Relaxed structures: In0.5Al0.375Ga0.125As/In0.125Ga0.875As0.125Sb0.875 on InP(001)

Each layer is strained to the substrate's lattice, and an alloy is one quasirandom cell.

A superlattice of the two layers (Al7As27Ga24In17Sb21), relaxed in r2SCAN:
96
Lattice="8.3226 0 0 0 8.3226 0 0 0 36.4722" pbc="T T T"
In 8.289 0.007 0.723
In 0.002 4.155 0.678
Ga 4.157 4.171 0.707
In 4.194 8.312 0.763
As 2.18 4.155 2.133
As 6.142 4.246 2.173
As 2.069 0.013 2.255
As 6.254 8.238 2.355
In 6.205 2.134 3.748
In 2.113 6.207 3.746
Al 6.21 6.192 3.701
In 2.121 2.123 3.766
As 8.206 6.124 5.13
As 4.284 6.235 5.239
As 8.319 2.192 5.267
As 4.168 2.081 5.384
Al 4.19 4.196 6.645
Ga 8.281 4.2 6.647
Al 4.195 8.282 6.649
In 8.278 8.282 6.643
As 2.078 4.275 7.94
As 2.184 8.212 8.043
As 6.232 4.167 8.053
As 6.125 -0.001 8.159
In 2.114 2.117 9.449
Al 2.106 6.208 9.442
Al 6.216 6.212 9.445
Al 6.213 2.114 9.45
As 8.319 6.235 10.723
As 8.211 2.08 10.839
As 4.166 6.133 10.823
As 4.279 2.186 10.945
Ga 4.208 4.203 12.344
In 4.197 8.281 12.343
In 8.276 8.279 12.35
In 8.27 4.198 12.363
As 2.193 4.166 13.72
As 2.079 0 13.842
As 6.121 4.278 13.894
As 6.233 8.198 13.976
In 2.133 2.125 15.335
In 2.115 6.202 15.343
In 6.19 2.092 15.366
Al 6.192 6.222 15.411
As 0.013 2.176 16.837
As 8.239 6.14 16.774
As 4.226 6.257 16.919
As 4.147 2.059 16.991
Ga 8.305 4.171 18.232
Ga 4.175 4.174 18.273
In 0.065 8.306 18.27
Ga 4.106 8.304 18.357
Sb 2.066 4.165 19.792
Sb 6.254 4.154 19.844
As 2.152 8.32 19.849
Sb 6.184 0.001 19.924
Ga 2.081 1.998 21.302
Ga 2.093 6.325 21.27
Ga 6.25 2.097 21.446
Ga 6.239 6.219 21.427
Sb 4.127 2.077 22.937
Sb 4.112 6.246 22.907
Sb 0.055 6.257 22.9
Sb 0.04 2.062 22.977
Ga 0.051 4.203 24.506
Ga 4.112 4.176 24.467
Ga 0.03 8.276 24.534
Ga 4.131 8.308 24.486
Sb 6.214 4.268 25.996
Sb 6.219 8.214 26.019
Sb 2.113 4.188 26.112
Sb 2.104 8.302 26.121
Ga 2.104 2.09 27.637
In 6.228 2.079 27.645
Ga 2.186 6.239 27.729
Ga 6.122 6.245 27.726
Sb 0.001 6.205 29.169
As 4.14 6.266 29.237
Sb 0.103 2.132 29.263
Sb 4.066 2.057 29.322
Ga 4.14 4.278 30.697
Ga 0.024 4.197 30.801
Ga 4.068 8.21 30.805
In 0.112 8.298 30.957
Sb 2.116 4.2 32.34
Sb 6.214 4.185 32.288
Sb 6.111 8.298 32.427
As 2.236 8.288 32.459
Ga 2.163 2.019 33.845
Ga 6.176 2.122 33.893
Ga 6.207 6.197 33.941
Ga 2.139 6.306 33.892
Sb 0.009 2.059 35.343
Sb 0.022 6.264 35.391
Sb 4.166 2.154 35.534
Sb 4.159 6.169 35.527
